Relaxed structures: WSi2N4 on HfNBr

In the stack, the two sheets are strained by up to about 3% to share a cell.

The stack (Br18Hf18N70Si26W13), relaxed in r2SCAN+rVV10:
145
Lattice="10.6255 0 0 -5.3127 9.2019 0 0 0 30.8688" pbc="T T F"
Br 1.771 1.022 6.957
Br 5.313 1.022 6.957
Br 8.855 1.022 6.957
Br 0 4.09 6.956
Br 3.542 4.09 6.957
Br 7.084 4.09 6.957
Br -1.771 7.157 6.956
Br 1.771 7.157 6.956
Br 5.313 7.157 6.957
Hf 0 0 8.946
Hf 3.542 0 8.946
Hf 7.083 0 8.946
Hf -1.771 3.068 8.946
Hf 1.771 3.067 8.946
Hf 5.313 3.067 8.946
Hf -3.542 6.135 8.946
Hf 0 6.135 8.946
Hf 3.541 6.134 8.946
N 0 2.045 9.398
N 3.542 2.045 9.398
N 7.084 2.045 9.398
N -1.771 5.113 9.398
N 1.77 5.112 9.398
N 5.313 5.112 9.398
N -3.542 8.18 9.398
N 0 8.179 9.398
N 3.542 8.179 9.398
N -0.001 0 11.127
N 3.542 -0.001 11.126
N 7.084 0 11.126
N -1.771 3.068 11.127
N 1.771 3.067 11.127
N 5.313 3.067 11.126
N -3.542 6.135 11.127
N 0 6.135 11.126
N 3.541 6.134 11.127
Hf 0 2.045 11.577
Hf 3.542 2.044 11.578
Hf 7.084 2.045 11.579
Hf -1.771 5.113 11.579
Hf 1.77 5.112 11.579
Hf 5.312 5.112 11.579
Hf -3.542 8.18 11.578
Hf 0 8.179 11.579
Hf 3.542 8.179 11.578
Br 1.773 1.019 13.564
Br 5.312 1.021 13.571
Br 8.851 1.026 13.566
Br 0.004 4.093 13.567
Br 3.545 4.09 13.571
Br 7.084 4.091 13.572
Br -1.77 7.154 13.57
Br 1.769 7.159 13.571
Br 5.309 7.154 13.568
N 9.303 0.64 16.939
N 1.535 1.352 16.941
N 4.395 2.059 16.931
N 7.256 2.762 16.932
N -0.51 3.471 16.937
N 2.351 4.183 16.933
N 5.215 4.889 16.929
N -2.551 5.596 16.929
N 0.309 6.304 16.928
N 3.174 7.012 16.931
N 6.035 7.722 16.936
N -1.733 8.431 16.932
N 1.128 9.134 16.93
Si 4.806 0.407 17.403
Si 7.666 1.111 17.405
Si -0.099 1.822 17.409
Si 2.761 2.532 17.407
Si 5.622 3.237 17.403
Si -2.145 3.944 17.405
Si 0.716 4.653 17.404
Si 3.58 5.361 17.403
Si 6.441 6.069 17.403
Si -1.325 6.777 17.402
Si 1.537 7.483 17.402
Si 4.399 8.192 17.407
Si -3.367 8.902 17.407
N 4.806 0.406 19.142
N 7.666 1.113 19.143
N -0.099 1.822 19.146
N 2.762 2.531 19.144
N 5.623 3.238 19.142
N -2.144 3.945 19.143
N 0.718 4.654 19.142
N 3.58 5.361 19.142
N 6.44 6.068 19.142
N -1.325 6.776 19.141
N 1.536 7.484 19.141
N 4.397 8.191 19.144
N -3.367 8.9 19.144
W 0.31 0.17 20.385
W 3.171 0.878 20.384
W 6.032 1.586 20.384
W 8.892 2.294 20.384
W 1.127 3.002 20.385
W 3.988 3.709 20.384
W 6.848 4.417 20.384
W -0.916 5.125 20.384
W 1.945 5.833 20.384
W 4.805 6.54 20.384
W -2.959 7.248 20.384
W -0.098 7.956 20.383
W 2.762 8.664 20.384
N 4.806 0.406 21.626
N 7.666 1.114 21.626
N -0.099 1.822 21.626
N 2.762 2.53 21.626
N 5.623 3.237 21.626
N -2.142 3.945 21.626
N 0.718 4.653 21.626
N 3.579 5.361 21.626
N 6.44 6.069 21.626
N -1.324 6.776 21.626
N 1.536 7.484 21.626
N 4.396 8.192 21.626
N -3.368 8.9 21.626
Si 4.806 0.406 23.364
Si 7.666 1.113 23.365
Si -0.099 1.822 23.365
Si 2.762 2.531 23.364
Si 5.622 3.237 23.364
Si -2.143 3.945 23.364
Si 0.718 4.653 23.364
Si 3.58 5.361 23.364
Si 6.44 6.069 23.364
Si -1.325 6.776 23.364
Si 1.537 7.483 23.364
Si 4.398 8.192 23.365
Si -3.367 8.901 23.364
N 9.301 0.642 23.838
N 1.536 1.351 23.838
N 4.397 2.058 23.838
N 7.257 2.765 23.838
N -0.508 3.474 23.838
N 2.353 4.182 23.838
N 5.214 4.889 23.837
N -2.551 5.597 23.837
N 0.31 6.305 23.837
N 3.172 7.012 23.838
N 6.032 7.721 23.838
N -1.733 8.428 23.837
N 1.127 9.135 23.838
